Relaxed point defects in Zr2ON2 (C2/m)

Each is one defect in a periodic cell, named by the atoms that it adds and removes. Nearby atoms may have rearranged, and its site needn't be the most stable one. Unless it was free, the lattice is the bulk crystal's, which may come from another functional.

Mn in place of one Zr atom (MnN30O15Zr29, charge +3), loosely relaxed in r2SCAN:
75
Lattice="5.3525 1.648 8.1054 1.4865 6.5918 -8.0992 -6.839 8.2398 -0.0062" pbc="T T T"
Zr -2.879 11.587 -7.065
Zr 0.768 8.219 -6.56
N -4.033 13.191 -5.795
N 0.48 9.9 -5.368
N 0.494 6.576 -5.333
O -1.999 8.189 -5.009
O -1.981 11.538 -5
Zr 2.533 6.605 -4.263
Zr -4.298 11.531 -4.276
Zr -1.054 6.58 -3.86
Zr -1.075 9.891 -3.877
Zr -1.198 13.192 -3.777
O 3.474 8.257 -3.065
O -3.375 9.873 -3.079
O -3.436 13.176 -3.053
N 0.992 3.26 -2.811
N 0.987 6.648 -2.785
N 0.957 9.832 -2.817
N -1.28 4.926 -2.344
N -1.341 8.23 -2.281
N -1.292 11.535 -2.313
N -1.293 14.82 -2.278
Zr 0.79 11.509 -1.653
Zr 0.785 4.976 -1.617
Zr -6.09 9.874 -1.576
Zr 0.657 8.239 -1.481
Zr -2.295 6.588 -0.99
Zr 4.385 8.236 -1.004
Zr -2.318 9.892 -0.998
Zr -2.494 13.175 -1.035
N -4.33 6.681 -0.305
N -4.332 9.799 -0.27
N 2.409 11.576 -0.279
N 2.402 4.904 -0.243
N 2.385 8.236 -0.237
O -0.027 6.388 -0.139
O 6.758 8.232 -0.076
O 0.004 10.095 -0.146
O 0.052 3.293 0.049
O 0.078 13.176 0.036
N -2.409 4.932 0.312
N 4.405 6.567 0.305
N 4.405 9.91 0.287
N -2.41 11.539 0.334
N -2.078 8.236 0.511
Zr 2.442 9.93 1.03
Zr 2.472 3.241 1.073
Zr 2.45 6.558 1.053
Zr -4.245 8.232 1.137
Zr -0.633 4.866 1.41
Zr -0.608 11.604 1.389
Zr 6.153 6.606 1.529
Mn -0.74 8.246 1.896
N 1.044 8.245 2.157
N 1.294 1.644 2.322
N 1.244 5.011 2.389
N 1.269 11.456 2.378
N -1.149 6.85 2.665
N -1.151 9.637 2.667
N -0.977 13.162 2.727
O 3.359 3.305 3.116
O 3.337 6.63 3.089
O -3.549 8.245 3.187
Zr 1.03 3.287 3.838
Zr 1.154 6.565 3.899
Zr 1.199 9.937 3.933
Zr 4.33 4.934 4.233
Zr -2.709 9.9 4.316
O 1.963 8.228 4.948
O 1.847 4.962 5.073
N -0.572 6.622 5.161
N -0.549 9.906 5.19
N 4.064 3.327 5.794
Zr -0.725 8.267 6.477
Zr 2.884 4.946 7.025

Mn in place of one Zr atom (MnN30O15Zr29, charge +1, atomic moments summing to 1.9 μB), loosely relaxed in r2SCAN:
75
Lattice="5.3525 1.648 8.1054 1.4865 6.5918 -8.0992 -6.839 8.2398 -0.0062" pbc="T T T"
Zr -2.799 11.463 -7.036
Zr 0.713 8.322 -6.685
N -4.181 13.472 -5.546
N 0.348 6.602 -5.445
N 0.47 9.871 -5.364
O -2.045 8.246 -5.004
O -2.01 11.59 -5.004
Mn 1.985 6.621 -4.629
Zr -4.259 11.598 -4.18
Zr -1.171 6.599 -3.879
Zr -1.061 9.89 -3.87
Zr -1.013 13.179 -3.838
N 1.05 6.646 -3.017
O 3.574 8.419 -2.993
O -3.468 9.905 -3.022
O -3.414 13.001 -2.922
N 0.978 3.297 -2.807
N 0.995 9.883 -2.79
N -1.29 8.247 -2.356
N -1.229 4.961 -2.341
N -1.255 11.49 -2.333
N -1.279 14.805 -2.347
Zr 0.84 5.006 -1.691
Zr 0.715 8.252 -1.572
Zr -6.064 9.895 -1.563
Zr 0.724 11.524 -1.56
Zr -2.452 6.58 -1.062
Zr 4.383 8.244 -1.074
Zr -2.474 9.884 -1.073
Zr -2.466 13.167 -1.105
N 2.392 4.916 -0.269
N 2.386 8.227 -0.296
N 2.424 11.553 -0.289
O 0.05 6.531 -0.092
N -4.447 6.595 -0.131
O 6.715 8.216 -0.066
N -4.447 9.857 -0.132
O 0.015 3.206 0.024
O 0.065 9.899 0.012
O -0.022 13.23 0.008
N -2.362 8.231 0.22
N -2.374 4.923 0.258
N 4.365 6.579 0.287
N 4.36 9.893 0.281
N -2.386 11.528 0.262
Zr 2.406 6.599 1.047
Zr 2.376 9.873 1.038
Zr 2.534 3.347 1.075
Zr -4.286 8.233 1.2
Zr 6.069 6.54 1.423
Zr -0.622 4.927 1.509
Zr -0.674 11.559 1.56
Zr -0.867 8.259 1.695
N 1.339 4.895 2.333
N 1.223 8.236 2.34
N 1.321 11.579 2.323
N 1.175 1.399 2.53
N -1 13.225 2.744
N -0.929 6.487 2.8
N -0.933 9.983 2.834
O -2.984 8.237 2.897
O 3.386 3.25 3.087
O 3.327 6.606 3.104
Zr 1.07 6.57 3.835
Zr 1.067 9.911 3.845
Zr 1.12 3.236 3.941
Zr 4.298 4.945 4.251
Zr -2.533 9.888 4.292
O 1.983 4.926 5.021
O 1.948 8.23 5.062
N -0.483 6.592 5.336
N -0.482 9.874 5.347
N 4.134 3.348 5.806
Zr -0.742 8.246 6.561
Zr 2.907 4.938 7.005

Mn in place of one Zr atom (MnN30O15Zr29, charge -1, atomic moments summing to 3.8 μB), loosely relaxed in r2SCAN:
75
Lattice="5.3525 1.648 8.1054 1.4865 6.5918 -8.0992 -6.839 8.2398 -0.0062" pbc="T T T"
Zr -2.905 11.55 -7.056
Zr 0.76 8.246 -6.56
N -4.055 13.192 -5.779
N 0.478 6.585 -5.332
N 0.475 9.898 -5.34
O -1.994 8.212 -5.027
O -1.972 11.547 -5.025
Zr 2.543 6.602 -4.265
Zr -4.283 11.528 -4.265
Zr -1.096 6.583 -3.855
Zr -1.095 9.895 -3.861
Zr -1.037 13.195 -3.861
O 3.455 8.246 -3.079
O -3.375 9.892 -3.103
O -3.449 13.185 -3.068
N 0.991 3.267 -2.802
N 0.98 6.635 -2.79
N 0.974 9.859 -2.792
N -1.282 4.922 -2.359
N -1.285 11.55 -2.35
N -1.328 8.24 -2.306
N -1.285 14.824 -2.317
Zr 0.749 4.967 -1.598
Zr 0.738 11.517 -1.583
Zr 0.659 8.242 -1.503
Zr -6.113 9.893 -1.543
Zr 4.383 8.236 -1.051
Zr -2.483 13.181 -1.093
Zr -2.38 6.605 -1.004
Zr -2.394 9.875 -1.01
N 2.409 4.93 -0.281
N -4.363 6.656 -0.268
N 2.385 8.234 -0.258
N -4.37 9.833 -0.273
N 2.413 11.547 -0.288
O -0.022 6.427 -0.132
O 0.008 10.047 -0.109
O 0.056 3.226 0.001
O 6.733 8.246 -0.044
O 0.084 13.253 0.014
N -2.416 4.917 0.269
N 4.404 6.575 0.278
N 4.397 9.898 0.275
N -2.409 11.56 0.272
N -2.253 8.245 0.425
Zr 2.456 3.283 1.059
Zr 2.445 6.574 1.061
Zr -4.247 8.242 1.12
Zr 2.43 9.904 1.057
Zr -0.708 4.992 1.529
Zr 6.127 6.576 1.544
Zr -0.711 11.469 1.545
Mn -0.705 8.243 1.73
N 1.288 1.646 2.326
N 1.296 4.936 2.313
N 1.161 8.243 2.329
N 1.298 11.535 2.314
N -0.99 6.598 2.756
N -0.994 9.871 2.78
N -1.001 13.171 2.753
O 3.382 3.289 3.079
O 3.355 6.615 3.07
O -3.476 8.239 3.15
Zr 1.055 3.292 3.839
Zr 1.039 6.608 3.837
Zr 1.047 9.882 3.859
Zr 4.293 4.926 4.245
Zr -2.543 9.883 4.259
O 1.92 4.935 5.016
O 1.966 8.236 5.003
N -0.497 6.625 5.312
N -0.493 9.892 5.336
N 4.063 3.305 5.769
Zr -0.752 8.246 6.567
Zr 2.873 4.943 7.014

Mn in place of one Zr atom (MnN30O15Zr29, charge -3, atomic moments summing to 3.9 μB), loosely relaxed in r2SCAN:
75
Lattice="5.3525 1.648 8.1054 1.4865 6.5918 -8.0992 -6.839 8.2398 -0.0062" pbc="T T T"
Zr -2.911 11.529 -7.058
Zr 0.769 8.252 -6.561
N -4.055 13.185 -5.789
N 0.489 6.587 -5.334
N 0.487 9.892 -5.336
O -1.981 8.234 -5.017
O -1.997 11.539 -5.015
Zr 2.547 6.598 -4.279
Zr -4.282 11.508 -4.273
Zr -1.09 6.601 -3.852
Zr -1.075 9.887 -3.861
Zr -1.03 13.174 -3.852
O 3.453 8.25 -3.101
O -3.369 9.889 -3.114
O -3.458 13.179 -3.076
N 0.997 3.269 -2.797
N 0.984 6.633 -2.792
N 0.984 9.86 -2.787
N -1.291 4.91 -2.33
N -1.336 8.241 -2.283
N -1.303 11.562 -2.313
N -1.304 14.828 -2.3
Zr 0.742 4.965 -1.597
Zr -6.115 9.889 -1.55
Zr 0.733 11.522 -1.58
Zr 0.656 8.241 -1.502
Zr 4.378 8.241 -1.053
Zr -2.482 13.181 -1.087
Zr -2.393 6.617 -1.028
Zr -2.395 9.866 -1.037
N 2.405 4.938 -0.297
N -4.386 6.633 -0.28
N 2.39 8.234 -0.308
N -4.388 9.856 -0.285
N 2.409 11.54 -0.309
O -0.033 6.428 -0.131
O -0.016 10.054 -0.111
O 0.043 3.224 -0.006
O 6.735 8.25 -0.045
O 0.062 13.252 0.009
N -2.423 4.918 0.294
N 4.408 6.586 0.289
N 4.4 9.893 0.29
N -2.418 11.565 0.297
N -2.314 8.246 0.373
Zr 2.456 3.3 1.05
Zr 2.444 6.603 1.078
Zr -4.25 8.238 1.085
Zr 2.424 9.878 1.081
Zr -0.707 5.005 1.543
Zr 6.124 6.57 1.553
Zr -0.717 11.456 1.561
Mn -0.716 8.234 1.671
N 1.294 1.651 2.314
N 1.309 4.946 2.29
N 1.301 8.237 2.296
N 1.308 11.528 2.285
N -0.999 6.541 2.812
N -1.005 9.923 2.831
N -0.995 13.176 2.762
O 3.368 3.3 3.092
O 3.389 6.584 3.083
O -3.481 8.235 3.145
Zr 1.055 3.313 3.834
Zr 1.039 6.621 3.83
Zr 1.046 9.869 3.849
Zr 4.299 4.933 4.255
Zr -2.536 9.882 4.264
O 1.933 4.941 5.012
O 1.993 8.239 4.998
N -0.477 6.63 5.332
N -0.475 9.883 5.357
N 4.053 3.305 5.782
Zr -0.773 8.242 6.572
Zr 2.872 4.95 7.029

Mn in place of one Zr atom (MnN30O15Zr29, charge -2, atomic moments summing to 4.6 μB), loosely relaxed in r2SCAN:
75
Lattice="5.3525 1.648 8.1054 1.4865 6.5918 -8.0992 -6.839 8.2398 -0.0062" pbc="T T T"
Zr -2.908 11.538 -7.06
Zr 0.762 8.25 -6.56
N -4.056 13.185 -5.778
N 0.486 6.587 -5.332
N 0.482 9.888 -5.334
O -1.956 8.235 -5.017
O -1.987 11.536 -5.02
Zr 2.543 6.596 -4.275
Zr -4.285 11.519 -4.267
Zr -1.086 6.585 -3.852
Zr -1.079 9.897 -3.86
Zr -1.03 13.189 -3.857
O 3.448 8.248 -3.092
O -3.375 9.891 -3.106
O -3.464 13.183 -3.066
N 0.995 3.265 -2.798
N 0.979 6.635 -2.79
N 0.981 9.864 -2.786
N -1.282 4.917 -2.354
N -1.323 8.244 -2.317
N -1.287 11.557 -2.349
N -1.299 14.827 -2.309
Zr 0.745 4.966 -1.598
Zr 0.74 11.524 -1.582
Zr 0.651 8.243 -1.503
Zr -6.114 9.889 -1.547
Zr 4.381 8.238 -1.06
Zr -2.49 13.185 -1.091
Zr -2.406 6.609 -1.02
Zr -2.412 9.874 -1.026
N 2.401 4.939 -0.283
N -4.388 6.638 -0.267
N 2.385 8.234 -0.28
N -4.391 9.856 -0.273
N 2.408 11.539 -0.286
O -0.041 6.422 -0.134
O -0.018 10.061 -0.115
O 0.043 3.22 -0.004
O 6.734 8.252 -0.043
O 0.075 13.256 0.015
N -2.422 4.92 0.273
N 4.412 6.581 0.279
N -2.316 8.247 0.339
N 4.405 9.892 0.276
N -2.416 11.563 0.275
Zr 2.456 3.298 1.057
Zr 2.459 6.595 1.076
Zr -4.256 8.242 1.095
Zr 2.445 9.88 1.072
Zr -0.711 5.001 1.543
Zr 6.127 6.569 1.55
Zr -0.716 11.453 1.56
Mn -0.72 8.234 1.666
N 1.289 1.651 2.325
N 1.303 4.946 2.307
N 1.293 8.239 2.335
N 1.303 11.521 2.309
N -1.001 6.532 2.811
N -1.005 9.92 2.827
N -0.989 13.177 2.76
O 3.369 3.299 3.086
O 3.396 6.586 3.08
O -3.478 8.238 3.139
Zr 1.056 3.302 3.837
Zr 1.04 6.608 3.829
Zr 1.047 9.877 3.849
Zr 4.306 4.927 4.249
Zr -2.536 9.887 4.258
O 1.922 4.936 5.022
O 1.98 8.236 5.006
N -0.479 6.639 5.331
N -0.475 9.884 5.354
N 4.057 3.306 5.774
Zr -0.769 8.246 6.574
Zr 2.87 4.945 7.023

Mn in place of one Zr atom (MnN30O15Zr29, atomic moments summing to 2.9 μB), loosely relaxed in r2SCAN:
75
Lattice="5.3525 1.648 8.1054 1.4865 6.5918 -8.0992 -6.839 8.2398 -0.0062" pbc="T T T"
Zr -2.917 11.546 -7.06
Zr 0.76 8.256 -6.545
N -4.054 13.179 -5.779
N 0.492 6.582 -5.329
N 0.478 9.921 -5.332
O -1.977 8.209 -5.021
O -1.942 11.554 -5.03
Zr 2.543 6.6 -4.259
Zr -4.287 11.521 -4.26
Zr -1.099 9.894 -3.85
Zr -1.07 13.206 -3.851
Zr -1.073 6.583 -3.846
O 3.471 8.251 -3.083
O -3.373 9.883 -3.104
O -3.419 13.18 -3.078
N 0.991 3.283 -2.79
N 0.983 6.621 -2.776
N 0.971 9.862 -2.784
N -1.291 4.931 -2.341
N -1.325 8.234 -2.3
N -1.295 11.545 -2.335
N -1.28 14.823 -2.324
Zr 0.731 4.956 -1.574
Zr 0.724 11.524 -1.583
Zr 0.675 8.238 -1.506
Zr -6.119 9.889 -1.549
Zr -2.492 13.18 -1.086
Zr -2.379 6.608 -0.998
Zr 4.392 8.239 -1.047
Zr -2.398 9.873 -1.006
N 2.402 4.941 -0.271
N -4.371 6.652 -0.279
N 2.402 8.238 -0.264
N -4.378 9.836 -0.273
N 2.401 11.538 -0.286
O -0.043 6.491 -0.073
O 6.755 8.236 -0.054
O -0.024 9.991 -0.063
O 0.064 3.268 0.023
O 0.088 13.228 0.015
N -2.423 4.919 0.276
N 4.418 6.574 0.279
N 4.414 9.903 0.275
N -2.416 11.558 0.276
N -2.258 8.242 0.44
Zr 2.441 3.284 1.058
Zr 2.463 6.583 1.064
Zr -4.264 8.241 1.118
Zr 2.453 9.9 1.059
Zr -0.727 5.005 1.535
Zr 6.132 6.565 1.548
Zr -0.722 11.453 1.537
Mn -0.658 8.239 1.652
N 1.284 1.657 2.329
N 1.274 4.958 2.337
N 1.188 8.242 2.292
N 1.283 11.513 2.329
N -0.999 6.749 2.697
N -0.999 9.72 2.708
N -0.991 13.141 2.76
O 3.413 3.282 3.07
O 3.368 6.614 3.081
O -3.508 8.241 3.154
Zr 1.049 3.301 3.847
Zr 1.06 6.619 3.841
Zr 1.071 9.87 3.858
Zr 4.293 4.931 4.248
Zr -2.574 9.872 4.256
O 1.925 4.943 5.016
O 1.95 8.237 5.001
N -0.518 6.601 5.277
N -0.516 9.906 5.288
N 4.061 3.31 5.769
Zr -0.74 8.25 6.54
Zr 2.862 4.946 7.013

Mn in place of one Zr atom (MnN30O15Zr29, charge +2, atomic moments summing to 1.1 μB), loosely relaxed in r2SCAN:
75
Lattice="5.3525 1.648 8.1054 1.4865 6.5918 -8.0992 -6.839 8.2398 -0.0062" pbc="T T T"
Zr -2.888 11.58 -7.064
Zr 0.77 8.23 -6.558
N -4.037 13.188 -5.786
N 0.478 9.908 -5.362
N 0.496 6.578 -5.33
O -1.993 8.185 -5.011
O -1.984 11.534 -5.005
Zr 2.537 6.608 -4.261
Zr -4.288 11.523 -4.267
Zr -1.053 6.579 -3.852
Zr -1.082 9.889 -3.868
Zr -1.164 13.198 -3.788
O 3.478 8.258 -3.07
O -3.361 9.868 -3.077
O -3.436 13.177 -3.052
N 0.998 3.256 -2.807
N 0.99 6.645 -2.78
N 0.96 9.829 -2.812
N -1.274 4.919 -2.343
N -1.334 8.23 -2.283
N -1.284 11.538 -2.318
N -1.291 14.822 -2.282
Zr 0.782 4.969 -1.609
Zr -6.093 9.878 -1.565
Zr 0.793 11.508 -1.647
Zr 0.652 8.236 -1.474
Zr -2.307 6.588 -0.995
Zr 4.381 8.238 -1.008
Zr -2.327 9.893 -1.007
Zr -2.496 13.182 -1.044
N -4.33 6.68 -0.293
N -4.332 9.803 -0.267
N 2.405 11.562 -0.267
N 2.403 4.921 -0.241
N 2.386 8.237 -0.243
O -0.028 6.391 -0.141
O 6.758 8.234 -0.07
O 0.001 10.097 -0.147
O 0.092 13.2 0.037
O 0.077 3.277 0.053
N -2.413 4.921 0.297
N 4.405 6.573 0.305
N 4.405 9.908 0.289
N -2.414 11.551 0.317
N -2.11 8.239 0.5
Zr 2.439 9.913 1.048
Zr 2.459 3.252 1.068
Zr 2.446 6.575 1.066
Zr -4.239 8.236 1.139
Zr -0.659 4.908 1.44
Zr -0.636 11.563 1.419
Zr 6.15 6.595 1.536
Mn -0.773 8.246 1.878
N 1.295 1.649 2.325
N 1.068 8.247 2.257
N 1.247 5.009 2.388
N 1.268 11.46 2.38
N -1.151 6.787 2.662
N -1.153 9.697 2.666
N -0.98 13.155 2.734
O 3.36 3.311 3.11
O 3.342 6.629 3.094
O -3.543 8.245 3.184
Zr 1.036 3.295 3.846
Zr 1.127 6.596 3.885
Zr 1.166 9.905 3.916
Zr 4.326 4.934 4.24
Zr -2.675 9.896 4.309
O 1.978 8.23 4.989
O 1.845 4.958 5.081
N -0.556 6.633 5.192
N -0.537 9.9 5.218
N 4.069 3.326 5.791
Zr -0.732 8.263 6.506
Zr 2.873 4.941 7.021
